Relaxed structures: F-43m GaP(110) on I-42d AgAlTe2(101)

6 cells of GaP(110) on 3 of AgAlTe2(101), with [1-14] along [1-3-1]; the film is strained by +2.1% and +1.0% in the plane and −0.8% along its normal. The learned potential PET-MAD placed the film on the substrate, for up to three pairs of terminations. DFT then relaxed up to 6 Å on each side of the interface, with the rest of the substrate held and the rest of the film rigid, and the same atoms of each slab alone.

The interface (24 Ag, 24 Al, 60 Ga, 60 P and 48 Te atoms), relaxed in r2SCAN+rVV10:
216
Lattice="9.5066 6.7986 0 -9.5066 6.7986 0 0 0 53.76" pbc="T T F"
Te -2.223 3.923 6.769
Te 4.115 3.923 6.769
Te 0.946 10.721 6.769
Ag -0.236 2.425 7.587
Ag -3.405 9.223 7.587
Ag 2.933 9.223 7.587
Ag -6.717 5.281 8.24
Ag -0.379 5.281 8.24
Ag 5.958 5.281 8.24
Te -7.758 7.901 8.7
Te -1.42 7.901 8.7
Te 4.918 7.901 8.7
Al -3.079 3.264 9.117
Al 3.259 3.264 9.117
Al 0.09 10.063 9.117
Te -4.579 5.293 9.939
Te 1.759 5.293 9.939
Te -1.41 12.092 9.939
Al 0.016 0.611 10.618
Al -3.153 7.41 10.618
Al 3.185 7.41 10.618
Te -1.575 2.606 11.19
Te -4.743 9.405 11.19
Te 1.594 9.405 11.19
Ag -6.338 4.735 12.021
Ag 0 4.735 12.021
Ag 6.338 4.735 12.021
Te -8.051 6.804 12.722
Te -1.713 6.804 12.722
Te 4.625 6.804 12.722
Ag -6.338 8.873 13.423
Ag 0 8.873 13.423
Ag 6.338 8.873 13.423
Te -4.753 4.203 14.238
Te 1.584 4.203 14.238
Te -1.584 11.002 14.238
Al -3.169 6.212 14.825
Al 3.169 6.212 14.825
Al 0 13.011 14.825
Te -1.456 1.482 15.526
Te -4.625 8.281 15.526
Te 1.713 8.281 15.526
Al 0 3.551 16.227
Al -3.169 10.35 16.227
Al 3.169 10.35 16.227
Te -1.584 5.56 16.814
Te 4.753 5.56 16.814
Te 1.584 12.359 16.814
Ag -6.338 7.689 17.628
Ag 0 7.689 17.628
Ag 6.338 7.689 17.628
Te 1.456 2.959 18.329
Te -1.713 9.758 18.329
Te 4.625 9.758 18.329
Ag -3.169 5.028 19.03
Ag 3.169 5.028 19.03
Ag 0 11.827 19.03
Te -4.753 7.157 19.845
Te 1.584 7.157 19.845
Te 7.922 7.157 19.845
Al 0 2.368 20.432
Al -3.169 9.166 20.432
Al 3.169 9.166 20.432
Te -1.456 4.436 21.133
Te 4.882 4.436 21.133
Te 1.713 11.235 21.133
Al -6.338 6.505 21.834
Al 0 6.505 21.834
Al 6.338 6.505 21.834
Te 1.584 1.716 22.421
Te -1.584 8.514 22.421
Te 4.753 8.514 22.421
Ag -0.018 10.637 23.158
Ag -3.104 3.813 23.327
Ag 3.223 3.825 23.298
Te 7.798 5.833 23.917
Te 1.452 5.94 23.864
Te -4.847 5.94 23.953
Ag 3 8.075 24.511
Ag -3.154 8.061 24.713
Ag 0.146 0.984 24.765
Te -1.237 3.367 25.402
Te 1.555 10.21 25.408
Te -4.99 9.954 25.672
Al 6.093 5.326 25.865
Al 0.025 5.56 26.045
Al -6.237 5.259 26.072
Te 5.099 7.613 26.238
Te -1.386 7.641 26.922
Te -7.894 7.096 27.148
Al -2.699 2.473 27.378
Te 2.141 5.615 27.535
Al 2.518 2.882 27.564
Al 0.266 9.625 27.572
Te -4.374 4.57 27.786
Te -2.086 10.996 27.973
P -4.605 7.676 29.494
P 1.584 10.091 29.52
P -1.385 5.2 29.581
P 4.699 7.644 29.62
Ga 7.04 8.046 29.564
P 8.084 5.811 29.746
Ga 4.017 9.866 29.717
Ga 0.932 12.381 29.711
Ga -2.28 7.356 29.766
P 1.922 3.14 29.854
Ga 0.929 5.316 29.883
Ga -5.283 9.713 30.28
Ga -5.293 6.599 31.508
P -1.45 8.889 31.456
Ga 0.898 8.899 31.529
P -1.432 2.05 31.569
Ga 0.934 1.963 31.641
P -4.601 4.325 31.559
Ga -2.186 4.304 31.567
P -7.678 6.593 31.608
P 1.752 6.672 31.609
Ga 4.12 6.761 31.631
Ga -2.143 11.194 31.592
P 5.014 4.509 31.685
P 1.751 3.24 33.479
Ga 4.138 3.213 33.515
P -1.445 5.498 33.486
Ga 0.926 5.506 33.492
Ga 7.311 7.741 33.493
P -4.581 7.758 33.472
Ga -2.205 7.768 33.46
P 1.76 9.999 33.461
Ga 4.143 10.027 33.494
Ga 0.997 12.236 33.511
P -1.365 12.297 33.516
P 4.947 7.79 33.558
P -1.405 2.1 35.403
Ga 0.968 2.084 35.402
P -4.574 4.366 35.403
Ga -2.201 4.35 35.402
P 4.933 4.366 35.403
P -7.742 6.633 35.403
Ga -5.369 6.617 35.402
P 1.764 6.633 35.403
Ga 4.137 6.617 35.402
P -1.405 8.899 35.403
Ga 0.968 8.883 35.402
Ga -2.201 11.149 35.402
P 1.764 3.233 37.31
Ga 4.137 3.217 37.309
P -1.405 5.499 37.31
Ga 0.968 5.483 37.309
Ga -2.201 7.75 37.309
Ga 7.306 7.75 37.309
P -4.574 7.766 37.31
P 4.933 7.766 37.31
P 1.764 10.032 37.31
Ga 4.137 10.016 37.309
P -1.405 12.298 37.31
Ga 0.968 12.282 37.309
P -1.405 2.1 39.217
Ga 0.968 2.084 39.216
P -4.574 4.366 39.217
Ga -2.201 4.35 39.216
P 4.933 4.366 39.217
P -7.742 6.633 39.217
Ga -5.369 6.617 39.216
P 1.764 6.633 39.217
Ga 4.137 6.617 39.216
P -1.405 8.899 39.217
Ga 0.968 8.883 39.216
Ga -2.201 11.149 39.216
P 1.764 3.233 41.123
Ga 4.137 3.217 41.123
P -1.405 5.499 41.123
Ga 0.968 5.483 41.123
Ga -2.201 7.75 41.123
Ga 7.306 7.75 41.123
P -4.574 7.766 41.123
P 4.933 7.766 41.123
P 1.764 10.032 41.123
Ga 4.137 10.016 41.123
P -1.405 12.298 41.123
Ga 0.968 12.282 41.123
P -1.42 2.082 43.04
Ga 0.961 2.071 43.006
P -4.589 4.348 43.04
Ga -2.208 4.338 43.006
P 4.918 4.348 43.04
P -7.758 6.614 43.04
Ga -5.377 6.604 43.006
P 1.749 6.614 43.04
Ga 4.13 6.604 43.006
P -1.42 8.88 43.04
Ga 0.961 8.87 43.006
Ga -2.208 11.136 43.006
P 1.761 3.236 44.926
P -1.408 5.502 44.926
P -4.576 7.769 44.926
P 4.93 7.769 44.926
P 1.761 10.035 44.926
P -1.408 12.301 44.926
Ga 4.132 3.215 44.998
Ga 0.963 5.481 44.998
Ga -2.206 7.748 44.998
Ga 7.301 7.747 44.998
Ga 4.132 10.014 44.998
Ga 0.963 12.28 44.998
Ga 0.741 1.773 46.426
Ga -2.428 4.04 46.426
Ga -5.596 6.306 46.426
Ga 3.91 6.306 46.426
Ga 0.741 8.572 46.426
Ga -2.428 10.838 46.426
P -1.498 1.986 47.016
P -4.667 4.252 47.016
P 4.84 4.252 47.016
P -7.836 6.518 47.016
P 1.671 6.518 47.016
P -1.498 8.784 47.016

The strained slab of F-43m GaP(110) alone (60 Ga and 60 P atoms), relaxed in r2SCAN+rVV10:
120
Lattice="9.5066 6.7986 0 -9.5066 6.7986 0 0 0 30.72" pbc="T T F"
P 1.676 3.106 6.605
P -1.492 5.374 6.604
P -4.66 7.641 6.605
P 4.848 7.641 6.606
P 1.677 9.905 6.605
P -1.489 12.174 6.608
Ga 3.917 2.897 7.194
Ga 0.749 5.162 7.196
Ga -2.42 7.43 7.194
Ga 7.088 7.43 7.194
Ga 3.919 9.695 7.194
Ga 0.75 11.96 7.195
Ga 0.966 2.072 8.624
Ga -2.202 4.34 8.624
Ga -5.37 6.606 8.624
Ga 4.136 6.606 8.625
Ga 0.966 8.87 8.625
Ga -2.202 11.138 8.626
P -1.405 2.093 8.697
P -4.574 4.358 8.697
P 4.934 4.359 8.696
P -7.741 6.624 8.697
P 1.764 6.623 8.696
P -1.405 8.89 8.697
P 1.751 3.203 10.583
Ga 4.131 3.196 10.616
P -1.417 5.47 10.584
Ga 0.962 5.464 10.617
P -4.586 7.737 10.585
Ga -2.206 7.729 10.618
P 4.921 7.736 10.585
Ga 7.301 7.728 10.617
P 1.751 10.003 10.583
Ga 4.131 9.995 10.617
P -1.416 12.269 10.585
Ga 0.963 12.261 10.617
P -1.404 2.09 12.502
Ga 0.969 2.074 12.502
Ga -2.2 4.34 12.502
P -4.573 4.356 12.502
P 4.934 4.356 12.502
P -7.742 6.622 12.502
Ga -5.369 6.606 12.502
P 1.765 6.622 12.502
Ga 4.138 6.606 12.502
P -1.404 8.888 12.502
Ga 0.969 8.872 12.502
Ga -2.2 11.139 12.502
P 1.765 3.223 14.409
Ga 4.138 3.207 14.409
P -1.404 5.489 14.409
Ga 0.969 5.473 14.409
Ga -2.2 7.739 14.409
Ga 7.307 7.739 14.409
P -4.573 7.755 14.409
P 4.934 7.755 14.409
P 1.765 10.021 14.409
Ga 4.138 10.005 14.409
P -1.404 12.287 14.409
Ga 0.969 12.272 14.409
P -1.404 2.09 16.316
Ga 0.969 2.074 16.315
Ga -2.2 4.34 16.315
P -4.573 4.356 16.316
P 4.934 4.356 16.316
P -7.742 6.622 16.316
Ga -5.369 6.606 16.315
P 1.765 6.622 16.316
Ga 4.138 6.606 16.315
P -1.404 8.888 16.316
Ga 0.969 8.872 16.315
Ga -2.2 11.139 16.315
P 1.765 3.223 18.223
Ga 4.138 3.207 18.222
P -1.404 5.489 18.223
Ga 0.969 5.473 18.222
Ga -2.2 7.739 18.222
Ga 7.307 7.739 18.222
P -4.573 7.755 18.223
P 4.934 7.755 18.223
P 1.765 10.021 18.223
Ga 4.138 10.005 18.222
P -1.404 12.287 18.223
Ga 0.969 12.272 18.222
P -1.419 2.071 20.14
Ga 0.961 2.061 20.106
P -4.588 4.338 20.14
Ga -2.208 4.327 20.106
P 4.918 4.338 20.14
P -7.757 6.604 20.14
Ga -5.376 6.593 20.106
P 1.75 6.604 20.14
Ga 4.13 6.593 20.106
P -1.419 8.87 20.14
Ga 0.961 8.86 20.106
Ga -2.208 11.126 20.106
P 1.762 3.226 22.026
P -1.407 5.492 22.026
P -4.576 7.758 22.026
P 4.931 7.758 22.026
P 1.762 10.024 22.026
P -1.407 12.29 22.026
Ga 4.133 3.205 22.097
Ga 0.964 5.471 22.097
Ga -2.205 7.737 22.097
Ga 7.302 7.737 22.097
Ga 4.133 10.003 22.097
Ga 0.964 12.27 22.097
Ga 0.742 1.763 23.526
Ga -2.427 4.029 23.526
Ga -5.596 6.295 23.526
Ga 3.911 6.295 23.526
Ga 0.742 8.562 23.526
Ga -2.427 10.828 23.526
P -1.498 1.975 24.116
P -4.667 4.242 24.116
P 4.84 4.242 24.116
P -7.835 6.508 24.116
P 1.671 6.508 24.116
P -1.498 8.774 24.116

The interface (24 Ag, 24 Al, 60 Ga, 60 P and 48 Te atoms), relaxed in r2SCAN+rVV10:
216
Lattice="9.5066 6.7986 0 -9.5066 6.7986 0 0 0 53.76" pbc="T T F"
Te -7.851 7.977 6.746
Te -1.513 7.977 6.746
Te 4.825 7.977 6.746
Te -4.704 5.383 7.704
Te 1.634 5.383 7.704
Te -1.535 12.182 7.704
Al -3.585 3.091 7.998
Al 2.753 3.091 7.998
Al -0.416 9.89 7.998
Al 0.004 0.51 8.622
Al -3.165 7.308 8.622
Al 3.173 7.308 8.622
Te -1.454 2.64 9.352
Te -4.623 9.439 9.352
Te 1.715 9.439 9.352
Ag -6.191 4.862 10
Ag 0.147 4.862 10
Ag 6.484 4.862 10
Te -8.073 6.777 10.772
Te -1.735 6.777 10.772
Te 4.602 6.777 10.772
Ag -6.358 8.859 11.451
Ag -0.02 8.859 11.451
Ag 6.318 8.859 11.451
Te -4.753 4.203 12.294
Te 1.584 4.203 12.294
Te -1.584 11.002 12.294
Al -3.169 6.212 12.881
Al 3.169 6.212 12.881
Al 0 13.011 12.881
Te -1.456 1.482 13.582
Te -4.625 8.281 13.582
Te 1.713 8.281 13.582
Al 0 3.551 14.283
Al -3.169 10.35 14.283
Al 3.169 10.35 14.283
Te -1.584 5.56 14.87
Te 4.753 5.56 14.87
Te 1.584 12.359 14.87
Ag -6.338 7.689 15.684
Ag 0 7.689 15.684
Ag 6.338 7.689 15.684
Te 1.456 2.959 16.385
Te -1.713 9.758 16.385
Te 4.625 9.758 16.385
Ag -3.169 5.028 17.086
Ag 3.169 5.028 17.086
Ag 0 11.827 17.086
Te -4.753 7.157 17.901
Te 1.584 7.157 17.901
Te 7.922 7.157 17.901
Al 0 2.368 18.488
Al -3.169 9.166 18.488
Al 3.169 9.166 18.488
Te -1.456 4.436 19.189
Te 4.882 4.436 19.189
Te 1.713 11.235 19.189
Al -6.338 6.505 19.89
Al 0 6.505 19.89
Al 6.338 6.505 19.89
Te 1.584 1.716 20.477
Te -1.584 8.514 20.477
Te 4.753 8.514 20.477
Ag -3.169 3.845 21.292
Ag 3.169 3.845 21.292
Ag 0 10.643 21.292
Te -4.882 5.913 21.992
Te 1.456 5.913 21.992
Te 7.794 5.913 21.992
Ag 0 1.184 22.693
Ag -3.169 7.982 22.693
Ag 3.169 7.982 22.693
Te -1.573 3.355 23.492
Te 1.544 10.048 23.459
Te -4.635 10.144 23.463
Al -6.545 5.376 23.988
Al 0.051 5.309 24.129
Al 6.471 5.332 24.189
Te -1.514 7.332 24.819
Te -8.025 7.389 24.932
Te 5.048 7.423 24.973
Al 3.217 2.531 25.343
Al -3.271 3.018 25.448
Al 0.141 9.253 25.535
Te 1.977 4.73 25.825
Te -4.952 4.943 25.939
Te -1.279 11.512 26.166
Te 1.756 7.884 27.082
Ag -0.471 0.705 27.156
Ag 4.337 6.25 27.417
Ag -2.316 7.914 27.391
Te -5.037 8.412 27.473
Ag 2.701 10.482 27.473
Ag -3.375 10.65 27.606
Ag 0.525 3.458 27.666
Te -2.144 3.216 27.77
P 4.819 5.109 29.558
P -4.744 5.292 29.604
P 8.086 7.207 29.581
P -1.467 7.358 29.581
Ga 0.853 7.727 29.643
P 1.61 2.796 29.716
P 1.614 9.967 29.738
Ga 3.938 2.876 29.767
Ga -2.417 5.179 29.757
Ga 7.116 5.186 30.083
Ga 0.768 0.71 30.228
Ga 3.891 10.046 30.169
P 1.695 6.294 31.437
Ga -2.216 1.703 31.492
Ga 4.052 6.267 31.548
Ga -2.252 8.4 31.54
P -1.476 3.958 31.559
Ga 0.883 4.035 31.56
Ga -5.352 6.266 31.618
P -4.615 8.518 31.594
P 4.912 8.483 31.557
P -1.457 10.647 31.691
Ga 0.908 10.844 31.741
P -7.72 6.218 31.789
P 1.708 2.896 33.498
P -4.612 5.094 33.532
Ga -2.25 5.083 33.502
P 4.858 5.119 33.478
P -1.454 7.329 33.5
Ga 0.928 7.348 33.459
P 8.033 7.374 33.475
Ga 4.103 9.642 33.515
Ga -5.419 9.656 33.503
Ga -2.279 11.918 33.53
Ga 0.9 0.658 33.578
P 1.725 9.597 33.551
Ga -2.249 1.713 35.417
P -1.453 3.963 35.418
Ga 0.919 3.979 35.417
P -7.791 6.229 35.418
Ga -5.418 6.245 35.417
P 1.715 6.229 35.418
Ga 4.088 6.245 35.417
P -4.622 8.496 35.418
Ga -2.249 8.512 35.417
P 4.884 8.496 35.418
P -1.454 10.762 35.418
Ga 0.919 10.778 35.417
P 1.715 2.83 37.325
P -4.622 5.096 37.325
Ga -2.249 5.112 37.324
P 4.884 5.096 37.325
Ga -8.587 7.379 37.324
P -1.454 7.362 37.325
Ga 0.919 7.379 37.324
P 8.053 7.362 37.325
Ga -5.418 9.645 37.324
P 1.715 9.629 37.325
Ga 4.088 9.645 37.324
Ga -2.249 11.911 37.324
Ga -2.249 1.713 39.231
P -1.453 3.963 39.232
Ga 0.919 3.979 39.231
P -7.791 6.229 39.232
Ga -5.418 6.245 39.231
P 1.715 6.229 39.232
Ga 4.088 6.245 39.231
P -4.622 8.496 39.232
Ga -2.249 8.512 39.231
P 4.884 8.496 39.232
P -1.454 10.762 39.232
Ga 0.919 10.778 39.231
P 1.715 2.83 41.139
P -4.622 5.096 41.139
Ga -2.249 5.112 41.138
P 4.884 5.096 41.139
Ga -8.587 7.379 41.138
P -1.454 7.362 41.139
Ga 0.919 7.379 41.138
P 8.053 7.362 41.139
Ga -5.418 9.645 41.138
P 1.715 9.629 41.139
Ga 4.088 9.645 41.138
Ga -2.249 11.911 41.138
Ga -2.257 1.726 43.022
Ga 0.912 3.992 43.022
Ga -5.426 6.258 43.022
Ga 4.081 6.258 43.022
Ga -2.257 8.524 43.022
Ga 0.912 10.79 43.022
P -1.469 3.982 43.056
P -7.807 6.248 43.056
P 1.7 6.248 43.056
P -4.638 8.514 43.056
P 4.869 8.514 43.056
P -1.469 10.78 43.056
P 1.712 2.827 44.941
P -4.625 5.093 44.941
P 4.881 5.093 44.941
P -1.456 7.36 44.941
P 8.05 7.36 44.941
P 1.712 9.626 44.941
Ga -2.254 5.114 45.013
Ga -8.592 7.381 45.013
Ga 0.915 7.381 45.013
Ga -5.423 9.647 45.013
Ga 4.083 9.647 45.013
Ga -2.254 11.913 45.013
Ga -2.476 2.024 46.441
Ga 0.692 4.29 46.441
Ga -5.645 6.556 46.441
Ga 3.861 6.556 46.441
Ga -2.477 8.822 46.441
Ga 0.692 11.089 46.441
P -1.547 4.078 47.032
P -7.885 6.344 47.032
P 1.622 6.344 47.032
P -4.716 8.61 47.032
P 4.791 8.61 47.032
P -1.547 10.876 47.032
